Relaxed structures: R-3 MgPSe3(0001) on R3m MoS2(0001)

1 cell of MgPSe3(0001) on 4 of MoS2(0001), with [11-20] along [1-210]; the film is strained by −0.6% and −0.6% in the plane and +0.7% along its normal. The learned potential PET-MAD placed the film on the substrate, for up to three pairs of terminations. DFT then relaxed up to 6 Å on each side of the interface, with the rest of the substrate held and the rest of the film rigid, and the same atoms of each slab alone.

The strained slab of R-3 MgPSe3(0001) alone (6 Mg, 6 P and 18 Se atoms), relaxed in r2SCAN+rVV10:
30
Lattice="6.3551 0 0 -3.1776 5.5037 0 0 0 30.24" pbc="T T F"
Se 2.127 1.756 6.671
Se -1.073 3.585 6.669
Se 2.123 5.404 6.669
P 3.177 3.581 7.277
Mg -0.001 1.75 8.388
Mg 0 5.418 8.396
P 3.179 3.582 9.493
Se 4.236 1.764 10.107
Se 1.074 3.577 10.106
Se -2.131 5.409 10.106
Se 2.12 1.73 13.4
Se -1.047 3.589 13.404
Se 2.105 5.418 13.4
P 0 5.415 14.01
Mg 0 1.743 15.127
Mg 3.176 3.578 15.112
P 0.001 5.415 16.23
Se 4.229 1.737 16.838
Se 1.053 3.592 16.838
Se -2.104 5.407 16.838
Se 2.103 1.756 20.133
Se -1.06 3.564 20.134
Se 2.13 5.423 20.134
P -0.001 1.745 20.746
Mg -0.004 5.415 21.84
Mg 3.176 3.581 21.855
P -0.004 1.741 22.962
Se 4.246 1.737 23.571
Se 1.048 3.567 23.567
Se -2.124 5.426 23.571
